Relaxed structures: Cmcm InVO4(010) on C2/c Y2SiO5(20-1)

3 cells of InVO4(010) on 2 of Y2SiO5(20-1), with [001] along [010]; the film is strained by +3.6% and +1.3% in the plane and −2.0% along its normal. The learned potential PET-MAD placed the film on the substrate, for up to three pairs of terminations. DFT then relaxed up to 6 Å on each side of the interface, with the rest of the substrate held and the rest of the film rigid, and the same atoms of each slab alone.

The interface (30 In, 240 O, 24 Si, 30 V and 48 Y atoms), relaxed in r2SCAN+rVV10:
372
Lattice="6.704 0 0 0 17.875 0 0 0 56" pbc="T T F"
O 3.131 0.918 7.348
O 6.483 9.856 7.348
O 0.349 5.807 7.9
O 3.701 14.744 7.9
Y 4.958 5.235 8.287
O 4.934 7.508 8.304
Y 1.606 14.172 8.287
O 1.582 16.445 8.304
O 3.585 3.387 8.382
O 0.233 12.325 8.382
Si 2.755 1.951 8.5
Y 0.362 7.988 8.476
Si 6.107 10.889 8.5
Y 3.714 16.925 8.476
O 2.525 8.719 8.723
O 5.877 17.656 8.723
O 1.224 2.347 8.973
O 4.576 11.284 8.973
O 3.182 6.132 9.319
Si 3.66 7.705 9.296
O 6.534 15.07 9.319
Si 0.308 16.643 9.296
Y 5.622 1.935 9.367
Y 2.27 10.873 9.367
Y 1.448 4.76 9.455
Y 4.8 13.697 9.455
O 3.427 1.187 9.831
O 5.942 4.146 9.836
O 0.075 10.125 9.831
O 2.59 13.084 9.836
O 0.807 6.858 10.452
O 4.159 15.795 10.452
O 4.192 8.215 10.739
O 0.84 17.152 10.739
O 6.092 1.834 11.401
O 2.74 10.772 11.401
Y 1.714 1.258 11.545
Y 5.066 10.195 11.545
O 1.453 3.858 11.726
O 4.805 12.796 11.726
Si 0.591 7.222 12.006
Si 3.943 16.159 12.006
Y 5.89 4.036 12.072
Y 2.538 12.974 12.072
O 3.839 4.965 12.173
O 0.487 13.903 12.173
O 6.633 8.68 12.282
O 3.281 17.618 12.282
O 3.361 2.421 12.629
O 0.009 11.358 12.629
O 6.266 6.15 12.659
Y 4.201 7.116 12.747
O 2.914 15.087 12.659
Y 0.849 16.053 12.747
Si 2.741 3.924 12.762
Si 6.093 12.862 12.762
O 1.938 7.293 12.957
O 5.29 16.231 12.957
Y 5.062 0.92 13.149
Y 1.71 9.857 13.149
O 0.649 0.375 13.357
O 4.001 9.313 13.357
O 5.722 2.968 14.022
O 2.37 11.906 14.022
O 2.37 4.363 14.27
O 5.722 13.301 14.27
O 4.001 6.956 14.934
O 0.649 15.894 14.934
Y 1.71 6.412 15.143
Y 5.062 15.349 15.143
O 5.29 0.038 15.335
O 1.938 8.976 15.335
Y 0.849 0.216 15.545
Si 6.093 3.407 15.53
Y 4.201 9.153 15.545
Si 2.741 12.345 15.53
O 2.914 1.182 15.633
O 6.266 10.119 15.633
O 0.009 4.911 15.663
O 3.361 13.848 15.663
O 0.438 2.356 16.198
O 6.695 7.564 16.168
O 3.79 11.293 16.198
O 3.344 16.502 16.168
Si 3.963 0.131 16.301
Y 2.503 3.322 16.287
Si 0.611 9.068 16.301
Y 5.855 12.259 16.287
O 4.766 3.5 16.496
O 1.414 12.437 16.496
Y 4.994 6.064 16.689
Y 1.642 15.001 16.689
O 2.703 5.519 16.897
O 6.055 14.457 16.897
O 4.334 8.112 17.561
O 0.982 17.049 17.561
O 4.334 0.57 17.809
O 0.982 9.507 17.809
O 2.703 3.162 18.474
O 6.055 12.1 18.474
Y 4.994 2.618 18.682
Y 1.642 11.555 18.682
O 4.766 5.182 18.874
O 1.414 14.119 18.874
Y 2.503 5.36 19.084
Si 3.963 8.551 19.069
Y 5.855 14.297 19.084
Si 0.611 17.488 19.069
O 6.695 1.117 19.203
O 0.438 6.325 19.172
O 3.344 10.054 19.203
O 3.79 15.263 19.172
O 0.009 3.771 19.707
O 2.914 7.5 19.738
O 3.361 12.708 19.707
O 6.266 16.437 19.738
Si 6.093 5.274 19.841
Y 0.849 8.466 19.826
Si 2.741 14.212 19.841
Y 4.201 17.403 19.826
O 5.29 8.643 20.036
O 1.938 17.581 20.036
Y 1.71 2.27 20.228
Y 5.062 11.207 20.228
O 4.001 1.725 20.436
O 0.649 10.663 20.436
O 2.37 4.318 21.101
O 5.722 13.255 21.101
O 5.722 5.713 21.348
O 2.37 14.651 21.348
O 0.649 8.306 22.013
O 4.001 17.244 22.013
Y 5.062 7.761 22.221
Y 1.71 16.699 22.221
O 1.938 1.388 22.413
O 5.29 10.326 22.413
Y 4.223 1.545 22.631
Si 2.708 4.759 22.599
Y 0.86 10.523 22.579
O 2.961 11.415 22.623
Si 6.176 13.709 22.59
O 6.245 2.637 22.739
O 0.002 15.242 22.666
O 3.398 6.225 22.77
O 6.559 0.069 22.988
O 0.594 12.695 23.161
Si 0.558 1.502 23.296
O 3.667 3.666 23.342
Y 2.659 13.544 23.264
O 3.396 8.887 23.354
Si 3.977 10.411 23.415
Y 5.719 4.758 23.483
O 1.344 4.905 23.497
O 4.912 13.747 23.662
Y 1.603 7.396 23.756
Y 5.054 16.375 23.751
O 2.771 15.736 23.913
O 6.049 6.889 24.072
O 0.923 9.474 24.511
O 4.254 0.408 24.678
O 0.903 1.783 24.854
O 4.186 10.954 24.933
Y 1.729 3.876 25.496
O 2.785 13.451 25.503
O 0.29 16.728 25.528
O 6.254 4.372 25.577
O 1.546 6.476 25.933
Si 0.421 10.044 25.929
Y 4.946 13 25.855
O 6.621 11.611 25.959
Y 2.419 15.644 26.007
O 3.234 2.385 26.144
O 3.619 4.995 26.141
O 4.702 15.499 26.108
Si 3.908 0.923 26.178
Y 6.061 6.803 26.412
O 5.943 9.105 26.454
O 0.236 14.349 26.487
O 3.88 7.533 26.575
Si 6.209 15.795 26.637
Y 0.691 0.721 26.768
Si 2.903 6.289 26.834
Y 3.877 9.711 26.906
O 1.739 10.223 26.857
O 2.846 17.739 26.899
O 5.281 1.225 27.022
Y 1.653 12.492 27.057
Y 5.032 3.597 27.201
O 0.8 2.897 27.654
O 3.723 11.798 27.881
O 6.53 16.66 27.986
O 2.546 14.53 28.084
O 5.831 5.453 28.156
O 2.532 5.835 28.33
O 0.549 8.073 28.285
O 3.284 2.834 28.802
O 3.154 8.734 28.908
O 0.33 13.262 28.904
V 1.693 2.756 29.13
V 1.578 8.593 29.433
V 1.551 14.446 29.428
O 1.401 0.967 29.543
O 1.395 10.442 29.865
In 6.584 5.731 30.036
In 3.29 11.528 29.992
In 6.429 17.407 30.029
O 1.486 16.109 30.095
O 4.83 1.007 30.194
O 1.353 4.08 30.157
In 3.23 5.71 30.222
O 4.976 10.204 30.189
O 4.703 16.084 30.166
In 3.105 17.57 30.156
In 6.493 11.692 30.266
O 4.861 4.184 30.389
O 4.895 7.086 30.394
O 1.501 7.188 30.502
O 4.846 13.016 30.452
O 2.292 13.419 30.472
V 4.797 2.607 31.159
V 4.851 8.667 31.163
V 4.826 14.603 31.203
O 3.433 2.585 32.111
O 6.131 2.552 32.139
O 3.497 8.718 32.123
O 6.193 8.704 32.137
O 6.242 14.678 32.084
O 0.132 5.583 32.22
O 2.856 11.528 32.202
O 3.551 14.725 32.231
O 0.149 17.572 32.152
O 2.853 17.616 32.239
O 2.904 5.582 32.289
O 0.111 11.651 32.304
V 1.484 5.639 33.165
V 1.53 11.598 33.181
V 1.467 17.568 33.164
O 1.465 1.231 34.071
O 1.506 4.104 34.069
O 1.465 7.189 34.071
O 1.506 10.062 34.069
O 1.465 13.148 34.071
O 1.506 16.02 34.069
In 3.162 2.669 34.24
In 6.515 2.667 34.238
In 3.162 8.627 34.24
In 6.515 8.625 34.238
In 3.162 14.585 34.24
In 6.515 14.583 34.238
O 4.817 1.231 34.409
O 4.858 4.101 34.412
O 4.817 7.189 34.409
O 4.858 10.059 34.412
O 4.817 13.147 34.409
O 4.858 16.018 34.412
V 4.836 5.646 35.312
V 4.836 11.604 35.312
V 4.836 17.563 35.312
O 0.137 2.601 36.335
O 2.834 2.731 36.337
O 3.488 5.577 36.282
O 6.186 5.716 36.28
O 0.137 8.559 36.335
O 2.834 8.689 36.337
O 3.488 11.536 36.282
O 6.186 11.674 36.28
O 0.137 14.517 36.335
O 2.834 14.648 36.337
O 3.488 17.494 36.282
O 6.186 17.632 36.28
V 1.484 2.668 37.305
V 1.484 8.626 37.305
V 1.484 14.585 37.305
O 1.506 1.124 38.208
O 1.465 4.21 38.209
O 1.506 7.083 38.208
O 1.465 10.168 38.209
O 1.506 13.041 38.208
O 1.465 16.127 38.209
In 3.162 5.648 38.379
In 6.515 5.646 38.377
In 3.162 11.606 38.379
In 6.515 11.604 38.377
In 3.162 17.564 38.379
In 6.515 17.562 38.377
O 4.817 4.21 38.548
O 4.817 10.168 38.548
O 4.817 16.127 38.548
O 4.858 1.122 38.551
O 4.858 7.08 38.551
O 4.858 13.039 38.551
V 4.836 2.667 39.45
V 4.836 8.625 39.45
V 4.836 14.584 39.45
O 3.488 2.598 40.421
O 6.186 2.736 40.419
O 3.488 8.556 40.421
O 6.186 8.695 40.419
O 3.488 14.515 40.421
O 6.186 14.653 40.419
O 0.137 5.58 40.473
O 2.834 5.71 40.475
O 0.137 11.538 40.473
O 2.834 11.668 40.475
O 0.137 17.497 40.473
O 2.834 17.627 40.475
V 1.484 5.647 41.444
V 1.484 11.605 41.444
V 1.484 17.564 41.444
O 1.465 1.231 42.348
O 1.506 4.104 42.347
O 1.465 7.189 42.348
O 1.506 10.062 42.347
O 1.465 13.148 42.348
O 1.506 16.02 42.347
In 3.162 2.669 42.518
In 6.515 2.667 42.515
In 3.162 8.627 42.518
In 6.515 8.625 42.515
In 3.162 14.585 42.518
In 6.515 14.583 42.515
O 4.817 1.231 42.686
O 4.858 4.101 42.689
O 4.817 7.189 42.686
O 4.858 10.059 42.689
O 4.817 13.147 42.686
O 4.858 16.018 42.689
V 4.837 5.646 43.548
V 4.837 11.605 43.548
V 4.837 17.563 43.548
O 3.441 5.633 44.443
O 6.235 5.662 44.441
O 3.441 11.592 44.443
O 6.235 11.62 44.441
O 3.441 17.55 44.443
O 6.235 17.578 44.441
O 0.156 2.67 44.671
O 2.818 2.664 44.672
O 0.156 8.629 44.671
O 2.818 8.622 44.672
O 0.156 14.587 44.671
O 2.818 14.581 44.672
V 1.486 2.665 45.661
V 1.486 8.623 45.661
V 1.486 14.582 45.661
O 1.484 1.057 46.525
O 1.485 4.27 46.528
In 3.196 5.643 46.538
In 6.476 5.644 46.538
O 1.484 7.015 46.525
O 1.485 10.228 46.528
In 3.196 11.601 46.538
In 6.476 11.603 46.538
O 1.484 12.974 46.525
O 1.485 16.186 46.528
In 3.196 17.559 46.538
In 6.476 17.561 46.538
O 4.835 1.017 46.803
O 4.837 4.306 46.79
O 4.835 6.976 46.803
O 4.837 10.264 46.79
O 4.835 12.934 46.803
O 4.837 16.222 46.79
V 4.825 2.665 47.713
V 4.825 8.623 47.713
V 4.825 14.581 47.713
O 3.469 2.67 48.584
O 6.149 2.666 48.631
O 3.469 8.628 48.584
O 6.149 8.625 48.631
O 3.469 14.586 48.584
O 6.149 14.583 48.631

The strained slab of Cmcm InVO4(010) alone (30 In, 120 O and 30 V atoms), relaxed in r2SCAN+rVV10:
180
Lattice="6.704 0 0 0 17.875 0 0 0 34.56" pbc="T T F"
O 1.281 8.659 6.838
O 1.716 2.651 6.879
O 2.583 14.396 7.095
O 0.079 13.509 7.733
V 1.482 14.356 8.24
O 6.181 2.65 8.317
V 1.824 8.718 8.325
O 3.481 8.716 8.323
V 1.137 2.658 8.356
O 1.35 16.138 8.884
O 1.494 10.448 8.966
O 1.477 0.973 9.077
O 1.522 4.33 9.087
O 1.443 7.048 9.095
In 6.647 11.898 9.169
O 4.781 16.111 9.244
In 3.053 17.449 9.317
In 6.472 17.536 9.334
O 4.731 0.92 9.413
O 4.761 4.352 9.43
In 6.537 5.635 9.376
In 3.135 5.741 9.385
O 4.912 6.999 9.404
O 5.036 10.376 9.414
O 1.958 13.162 9.445
In 3.272 11.538 9.484
O 4.81 13.058 9.497
V 4.916 2.648 10.128
V 4.792 8.693 10.137
V 4.82 14.622 10.28
O 6.21 2.65 11.179
O 3.591 2.655 11.159
O 6.103 8.635 11.179
O 3.482 8.712 11.177
O 6.198 14.664 11.22
O 0.222 11.657 11.273
O 3.494 14.707 11.271
O 0.07 5.638 11.448
O 0.055 17.539 11.409
O 2.822 17.544 11.394
O 2.87 5.696 11.453
O 2.991 11.585 11.563
V 1.467 5.667 12.335
V 1.509 11.626 12.31
V 1.446 17.572 12.317
O 1.44 1.249 13.173
O 1.481 4.122 13.172
O 1.44 7.207 13.173
O 1.481 10.08 13.172
O 1.44 13.166 13.173
O 1.481 16.038 13.172
In 3.137 2.687 13.343
In 6.491 2.685 13.341
In 3.137 8.645 13.343
In 6.491 8.643 13.341
In 3.137 14.603 13.343
In 6.491 14.601 13.341
O 4.792 1.249 13.512
O 4.834 4.119 13.515
O 4.792 7.207 13.512
O 4.834 10.078 13.515
O 4.792 13.165 13.512
O 4.834 16.036 13.515
V 4.812 5.664 14.415
V 4.812 11.623 14.415
V 4.812 17.581 14.415
O 0.112 2.619 15.438
O 2.809 2.749 15.44
O 3.464 5.596 15.385
O 6.161 5.734 15.383
O 0.112 8.577 15.438
O 2.809 8.707 15.44
O 3.464 11.554 15.385
O 6.161 11.692 15.383
O 0.112 14.536 15.438
O 2.809 14.666 15.44
O 3.464 17.512 15.385
O 6.161 17.65 15.383
V 1.46 2.686 16.408
V 1.46 8.644 16.408
V 1.46 14.603 16.408
O 1.481 1.143 17.311
O 1.44 4.228 17.312
O 1.481 7.101 17.311
O 1.44 10.187 17.312
O 1.481 13.059 17.311
O 1.44 16.145 17.312
In 3.137 5.666 17.482
In 6.491 5.664 17.48
In 3.137 11.624 17.482
In 6.491 11.622 17.48
In 3.137 17.583 17.482
In 6.491 17.581 17.48
O 4.834 1.14 17.654
O 4.792 4.228 17.651
O 4.834 7.099 17.654
O 4.792 10.186 17.651
O 4.834 13.057 17.654
O 4.792 16.145 17.651
V 4.812 2.685 18.553
V 4.812 8.643 18.553
V 4.812 14.602 18.553
O 3.464 2.616 19.524
O 6.161 2.755 19.522
O 3.464 8.575 19.524
O 6.161 8.713 19.522
O 3.464 14.533 19.524
O 6.161 14.671 19.522
O 0.112 5.598 19.576
O 2.809 5.728 19.578
O 0.112 11.556 19.576
O 2.809 11.687 19.578
O 0.112 17.515 19.576
O 2.809 17.645 19.578
V 1.46 5.665 20.547
V 1.46 11.624 20.547
V 1.46 17.582 20.547
O 1.481 4.122 21.45
O 1.481 10.08 21.45
O 1.481 16.038 21.45
O 1.44 1.249 21.451
O 1.44 7.207 21.451
O 1.44 13.166 21.451
In 3.137 2.687 21.621
In 6.491 2.685 21.618
In 3.137 8.645 21.621
In 6.491 8.643 21.618
In 3.137 14.603 21.621
In 6.491 14.601 21.618
O 4.792 1.249 21.789
O 4.834 4.119 21.792
O 4.792 7.207 21.789
O 4.834 10.078 21.792
O 4.792 13.165 21.789
O 4.834 16.036 21.792
V 4.813 5.665 22.651
V 4.813 11.623 22.651
V 4.813 17.581 22.651
O 3.416 5.652 23.546
O 6.21 5.68 23.544
O 3.416 11.61 23.546
O 6.21 11.638 23.544
O 3.416 17.568 23.546
O 6.21 17.597 23.544
O 0.132 2.688 23.774
O 2.793 2.682 23.774
O 0.132 8.647 23.774
O 2.793 8.64 23.774
O 0.132 14.605 23.774
O 2.793 14.599 23.774
V 1.462 2.683 24.764
V 1.462 8.641 24.764
V 1.462 14.6 24.764
O 1.46 1.075 25.628
O 1.46 4.288 25.631
In 3.172 5.661 25.641
In 6.451 5.663 25.64
O 1.46 7.034 25.628
O 1.46 10.246 25.631
In 3.172 11.619 25.641
In 6.451 11.621 25.64
O 1.46 12.992 25.628
O 1.46 16.204 25.631
In 3.172 17.578 25.641
In 6.451 17.579 25.64
O 4.811 1.036 25.906
O 4.812 4.324 25.893
O 4.811 6.994 25.906
O 4.812 10.282 25.893
O 4.811 12.952 25.906
O 4.812 16.241 25.893
V 4.8 2.683 26.816
V 4.8 8.641 26.816
V 4.8 14.599 26.816
O 3.444 2.688 27.687
O 6.124 2.684 27.734
O 3.444 8.646 27.687
O 6.124 8.643 27.734
O 3.444 14.604 27.687
O 6.124 14.601 27.734
